Relaxed surfaces of Cs2SnTeSe2 (C2/m)

Miller indices refer to the conventional cell with roughly a = 16.0 Å, b = 7.8 Å, c = 11.1 Å, beta = 125.5°. A slab's termination, or an adsorbate's site, needn't be the most stable one. Unless it was free, the lattice is the bulk crystal's, which may come from another functional.

A (11-1) slab (8 Cs, 8 Se, 4 Sn and 4 Te atoms), relaxed in r2SCAN+rVV10 with the first 8 atoms held:
24
Lattice="8.4949 0 0 0.3888 9.7137 0 0 0 27.2388" pbc="T T F"
Cs 4.792 4.123 11.999
Se 6.296 7.555 12.079
Se 7.492 1.707 12.379
Cs 2.161 9.117 12.853
Cs 0.225 4.563 14.386
Se 3 2.26 14.86
Se 4.584 6.126 15.16
Cs 6.089 9.557 15.24
Cs 3.997 7.507 8.368
Se 6.433 5.016 8.789
Se 7.877 8.968 8.897
Cs 0.496 2.624 9.187
Te 3.795 1.116 10.033
Sn 7.748 6.649 10.077
Sn 6.149 0.186 10.939
Te 1.669 5.82 10.931
Sn 4.343 3.78 16.299
Te 0.716 7.86 16.307
Te 6.697 2.85 17.206
Sn 3.132 7.031 17.162
Cs 1.501 1.342 18.052
Se 3.003 4.712 18.342
Se 4.448 8.664 18.45
Cs 6.883 6.173 18.871

A (110) slab (8 Cs, 8 Se, 4 Sn and 4 Te atoms), relaxed in r2SCAN+rVV10 with the first 12 atoms held:
24
Lattice="8.4949 0 0 -3.0547 9.2291 0 0 0 28.1763" pbc="T T F"
Se 6.443 4.638 11.561
Sn -0.74 6.735 11.601
Cs 5.216 1.173 11.991
Se -2.199 8.724 12.467
Te 1.63 6.704 12.862
Cs 0.648 3.102 13.465
Cs 4.792 6.127 14.711
Te 3.811 2.525 15.314
Se 7.639 0.505 15.709
Cs 0.225 8.056 16.185
Sn 6.18 2.494 16.575
Se -1.003 4.592 16.615
Cs -0.417 4.046 8.416
Te 7.28 0.433 8.717
Se -0.382 7.703 9.224
Cs 3.684 6.067 9.793
Sn 1.133 0.46 10.009
Se 2.352 2.619 10.168
Se 3.088 6.61 18.008
Sn 4.308 8.769 18.167
Cs 1.757 3.162 18.383
Se 5.822 1.526 18.952
Te -1.84 8.797 19.459
Cs 5.858 5.183 19.761

A (20-1) slab (8 Cs, 8 Se, 4 Sn and 4 Te atoms), relaxed in r2SCAN+rVV10:
24
Lattice="7.6488 0 0 -3.8244 8.9376 0 0 0 30.5182" pbc="T T F"
Te 0 6.458 8.449
Cs 3.824 6.864 8.835
Cs 0 2.954 10.06
Se 3.824 3.415 10.112
Sn 0 7.173 11.033
Se -1.928 8.873 11.574
Se 1.928 8.873 11.574
Sn 3.824 1.692 11.873
Se 0 5.387 12.761
Cs 3.824 5.871 12.868
Te 3.824 2.475 14.45
Cs 0 2.436 14.985
Cs 0 7.768 15.534
Te 3.824 7.73 16.069
Cs 3.824 4.334 17.651
Se 0 4.818 17.757
Sn 3.824 8.513 18.645
Se 1.928 1.332 18.944
Se 5.721 1.332 18.944
Sn 0 3.031 19.485
Se 3.824 6.789 20.407
Cs 0 7.25 20.458
Cs 3.824 3.341 21.684
Te 0 3.747 22.069

A (001) slab (8 Cs, 8 Se, 4 Sn and 4 Te atoms), relaxed in r2SCAN+rVV10:
24
Lattice="7.6488 0 0 -3.8244 7.5854 0 0 0 32.4583" pbc="T T F"
Se 3.824 4.911 8.123
Cs 0 4.874 8.518
Te 0 1.451 9.842
Sn 3.824 6.369 10.096
Cs 3.824 2.069 10.426
Se -1.896 5.635 11.733
Se 1.896 5.635 11.733
Sn 3.824 5.218 13.449
Cs 0 2.485 13.596
Te 3.824 2.636 14.185
Cs 0 6.623 14.825
Se 3.824 6.876 15.281
Se 0 3.817 17.177
Cs 3.824 4.07 17.634
Te 3.824 0.471 18.273
Cs 0 0.622 18.862
Sn 0 5.474 19.01
Se -1.929 5.058 20.725
Se 1.929 5.058 20.725
Cs 3.824 1.038 22.032
Sn 0 4.323 22.363
Te 0 1.656 22.616
Cs 3.824 5.818 23.941
Se 0 5.782 24.335

A (001) slab (12 Cs, 12 Se, 6 Sn and 6 Te atoms), relaxed in r2SCAN+rVV10:
36
Lattice="7.6488 0 0 -3.8244 7.5854 0 0 0 41.2704" pbc="T T F"
Se 3.824 4.89 8.252
Cs 0 5.01 8.61
Te 0 1.528 9.591
Sn 3.824 6.487 10.112
Cs 3.824 1.907 10.304
Se -1.887 5.949 11.81
Se 1.887 5.949 11.81
Cs 0 2.401 13.444
Sn 3.824 5.364 13.467
Te 3.824 2.725 13.977
Cs 0 6.758 14.962
Se 3.824 6.896 15.407
Se 0 3.763 17.005
Cs 3.824 3.89 17.523
Te 3.824 0.317 18.569
Cs 0 0.668 18.9
Sn 0 5.249 18.984
Se -1.92 4.6 20.635
Se 1.92 4.6 20.635
Sn 0 3.95 22.287
Cs 3.824 0.946 22.37
Te 0 1.298 22.702
Cs 3.824 5.31 23.748
Se 0 5.436 24.265
Se 3.824 2.304 25.863
Cs 0 2.442 26.309
Te 3.824 6.475 27.294
Sn 3.824 3.836 27.803
Cs 0 6.799 27.827
Se 1.887 3.25 29.46
Se 5.762 3.25 29.46
Cs 3.824 7.293 30.967
Sn 3.824 2.713 31.158
Te 3.824 0.086 31.68
Cs 0 4.189 32.66
Se 3.824 4.309 33.019

A (11-2) slab (12 Cs, 12 Se, 6 Sn and 6 Te atoms), relaxed in r2SCAN+rVV10 with the first 14 atoms held:
36
Lattice="8.4949 0 0 3.8322 14.0296 0 0 0 31.0691" pbc="T T F"
Cs 8.719 1.019 13.072
Cs 2.161 5.782 13.708
Se 7.881 8.058 14.299
Sn 8.143 13.509 14.444
Se 4.584 2.079 14.456
Te 10.513 12.325 14.88
Cs 5.18 10.394 15.025
Cs 6.089 5.123 16.044
Te 9.251 3.191 16.189
Sn 3.126 2.008 16.625
Se 6.685 13.437 16.613
Se 3.388 7.459 16.77
Cs 9.108 9.734 17.362
Cs 7.212 0.468 17.997
Se 6.366 3.715 8.359
Cs 3.961 6.235 8.946
Sn 7.715 4.689 10.147
Se 7.869 7.307 10.089
Te 1.638 3.624 10.616
Cs 4.642 1.696 10.758
Cs 9.348 10.226 11.84
Te 4.2 8.562 11.91
Sn 6.54 7.299 12.331
Se 6.287 4.705 12.385
Se 6.866 12.778 12.464
Se 4.403 2.738 18.605
Sn 4.729 8.217 18.738
Se 4.983 10.811 18.684
Cs 1.922 5.291 19.229
Te 7.069 6.954 19.159
Cs 6.627 13.821 20.312
Te 9.631 11.892 20.453
Sn 3.554 10.828 20.922
Se 3.4 8.21 20.98
Cs 7.309 9.281 22.123
Se 4.903 11.802 22.71

A (22-1) slab (16 Cs, 16 Se, 8 Sn and 8 Te atoms), relaxed in r2SCAN+rVV10 with the first 18 atoms held:
48
Lattice="8.4949 0 0 -2.6659 17.6754 0 0 0 30.3732" pbc="T T F"
Se 3.388 13.821 12.846
Cs 4.792 5.465 12.919
Sn 6.18 1.401 13.311
Sn 4.7 15.755 13.657
Cs 6.089 11.691 14.049
Se 7.492 3.335 14.122
Te -1.425 15.262 14.818
Cs 0.225 6.714 15
Se 4.584 8.449 15.177
Se 3.242 17.285 15.196
Cs 1.772 1.344 15.373
Te 0.756 10.472 15.555
Se 3 4.723 16.251
Cs 1.737 14.043 16.324
Sn 3.126 9.979 16.716
Sn 4.311 6.658 17.062
Cs 5.7 2.594 17.454
Se 4.437 11.913 17.527
Cs 3.855 7.479 8.419
Se -0.243 9.181 8.494
Te 4.281 11.151 8.514
Se 6.472 5.36 9.534
Cs 4.945 14.551 9.642
Sn 6.586 10.684 9.815
Sn -0.716 7.33 10.24
Cs 0.489 3.209 10.798
Se -0.802 12.671 10.839
Te 1.63 6.737 11.46
Se 6.222 8.861 11.691
Cs 2.003 10.552 11.687
Cs 0.645 15.809 11.754
Se 5.013 17.538 11.774
Te 3.855 1.886 12.062
Te 6.637 6.173 18.311
Se 2.813 8.196 18.599
Cs -1.314 9.925 18.62
Cs 5.823 15.182 18.686
Se 1.603 16.873 18.682
Te 0.366 1.322 18.913
Se 0.133 13.063 19.534
Cs 1.507 4.849 19.575
Sn 2.713 0.729 20.133
Sn 1.24 15.05 20.558
Cs 2.881 11.183 20.732
Se 4.02 2.699 20.839
Te 3.545 14.583 21.859
Se -0.426 16.553 21.879
Cs 6.636 0.579 21.954

A (13-1) slab (20 Cs, 20 Se, 10 Sn and 10 Te atoms), relaxed in r2SCAN+rVV10 with the first 24 atoms held:
60
Lattice="12.6517 0 0 3.6767 16.3048 0 0 0 30.0322" pbc="T T F"
Sn 9.265 10.071 12.706
Te 14.692 10.194 12.735
Se 5.443 3.793 13.147
Cs 5.348 11.824 13.129
Se 8.933 12.454 13.281
Cs 12.479 13.24 13.47
Cs 7.526 15.781 14.083
Se 7.396 0.263 14.273
Cs 10.981 0.893 14.425
Se 10.886 8.924 14.407
Te 1.637 2.523 14.818
Sn 7.063 2.646 14.848
Sn 3.823 4.038 15.184
Te 9.249 4.161 15.214
Cs 12.556 5.791 15.607
Se 3.677 14.065 15.625
Se 3.49 6.421 15.759
Cs 7.036 7.207 15.949
Cs 14.735 9.748 16.562
Se 5.63 10.534 16.752
Se 5.443 2.891 16.885
Cs 9.215 11.165 16.904
Te 12.523 12.795 17.297
Sn 5.297 12.918 17.327
Se 16.016 15.981 8.273
Cs 14.558 11.841 9.246
Se 5.363 12.337 9.45
Cs 8.856 12.812 9.608
Te 12.131 14.599 9.787
Sn 4.959 14.73 9.89
Sn 14.322 16.112 10.214
Te 7.183 16.199 10.292
Se 10.884 9.739 10.667
Cs 6.792 1.408 10.777
Cs 1.052 2.724 10.876
Se 10.236 2.135 11.006
Cs 9.483 5.657 11.633
Se 12.963 6.256 11.919
Se 15.913 14.888 11.906
Cs 3.799 6.946 12.167
Te 7.086 8.566 12.277
Sn 12.516 8.655 12.368
Sn 14.698 14.333 17.665
Te 7.477 14.422 17.756
Cs 10.763 16.043 17.866
Se 10.574 0.428 18.114
Se 11.302 8.1 18.126
Cs 1.403 1.026 18.399
Se 13.302 4.548 19.026
Cs 9.834 3.96 19.156
Cs 4.093 5.276 19.255
Se 3.678 13.249 19.365
Te 7.379 6.79 19.741
Sn 12.892 6.877 19.818
Sn 9.603 8.259 20.143
Te 2.431 8.39 20.245
Cs 5.706 10.177 20.424
Se 9.199 10.652 20.582
Cs 12.657 11.147 20.786
Se 11.198 7.007 21.76

A (130) slab (20 Cs, 20 Se, 10 Sn and 10 Te atoms), relaxed in r2SCAN+rVV10 with the first 24 atoms held:
60
Lattice="10.7132 0 0 -2.2281 19.1046 0 0 0 30.1397" pbc="T T F"
Sn 5.426 6.194 12.868
Se 2.953 6.269 12.853
Cs 10.058 5.462 13.018
Se 2.086 14.138 13.186
Te 6.603 3.83 13.351
Cs 3.001 2.699 13.582
Cs 7.712 0.363 14.06
Te 1.882 18.337 14.291
Se 6.399 8.029 14.456
Cs -1.573 16.705 14.624
Se 5.532 15.898 14.789
Sn 3.059 15.973 14.774
Se -1.361 13.147 15.351
Sn 1.112 13.073 15.366
Cs 5.745 12.341 15.516
Se 0 1.912 15.684
Te 2.289 10.709 15.849
Cs 9.401 9.578 16.08
Cs 3.398 7.242 16.558
Te -0.204 6.111 16.789
Se 2.086 14.908 16.954
Cs 7.054 4.479 17.122
Sn 0.973 3.747 17.272
Se 3.446 3.672 17.287
Se 0.089 0.488 8.22
Te -0.317 4.761 9.227
Cs 3.195 5.971 9.249
Cs 7.166 2.81 9.649
Sn 0.925 2.437 9.723
Se 3.418 2.539 9.91
Cs 1.288 18.172 10.344
Sn 7.575 18.505 10.333
Se 5.087 18.453 10.493
Se 6.426 7.203 10.695
Te 8.795 16.141 10.831
Cs 5.237 15.004 11.245
Te 6.116 11.415 11.711
Cs -1.06 12.661 11.73
Se -0.006 1.282 11.919
Sn 7.365 9.082 12.241
Cs 2.743 9.734 12.249
Se -0.875 9.125 12.385
Se 7.275 0.816 17.755
Cs 3.656 0.207 17.891
Sn 9.747 0.859 17.899
Se 6.405 8.659 18.221
Cs 5.231 16.384 18.41
Te -1.944 17.631 18.428
Cs -1.065 14.042 18.895
Te 6.089 12.904 19.309
Se -0.027 2.738 19.445
Se -0.916 10.592 19.647
Sn 7.31 10.54 19.807
Cs 2.883 10.873 19.796
Se 2.982 7.402 20.23
Sn 5.474 7.504 20.417
Cs -0.766 7.131 20.49
Cs 3.204 3.97 20.891
Te 6.716 5.18 20.913
Se 6.311 9.453 21.92

A (31-1) slab (12 Cs, 12 Se, 6 Sn and 6 Te atoms), relaxed in r2SCAN+rVV10 with the first 14 atoms held:
36
Lattice="9.7215 0 0 -4.0432 12.5271 0 0 0 30.6845" pbc="T T F"
Cs -0.072 8.568 12.947
Cs 5.41 5.204 13.539
Te 8.522 3.128 14.098
Cs 2.144 1.252 14.222
Se 3.417 8.288 14.287
Sn 5.764 9.387 14.631
Se 1.004 11.631 15.028
Se -2.378 7.782 15.656
Sn 2.583 10.025 16.054
Se 4.93 11.125 16.398
Cs 0.525 5.634 16.462
Te 3.869 3.758 16.586
Cs 6.98 1.682 17.145
Cs -1.302 10.845 17.737
Te 3.368 5.028 8.112
Cs 6.757 3.46 8.729
Se 0.392 2.529 10.248
Sn 2.747 3.704 10.34
Cs 4.535 7.719 10.514
Se -1.929 6.103 10.92
Se 4.48 2.269 11.396
Sn -0.393 4.392 11.863
Cs 7.221 0.138 12.343
Se 1.971 5.403 12.25
Te -3.255 10.606 12.34
Cs 5.17 6.748 18.341
Te 1.881 8.807 18.345
Se 0.699 1.483 18.434
Sn 3.062 2.494 18.822
Se 7.91 4.617 19.288
Se 4.598 0.783 19.764
Cs 3.813 11.694 20.171
Sn -0.078 3.181 20.344
Se 2.277 4.357 20.437
Cs 5.634 3.426 21.956
Te 9.023 1.857 22.573
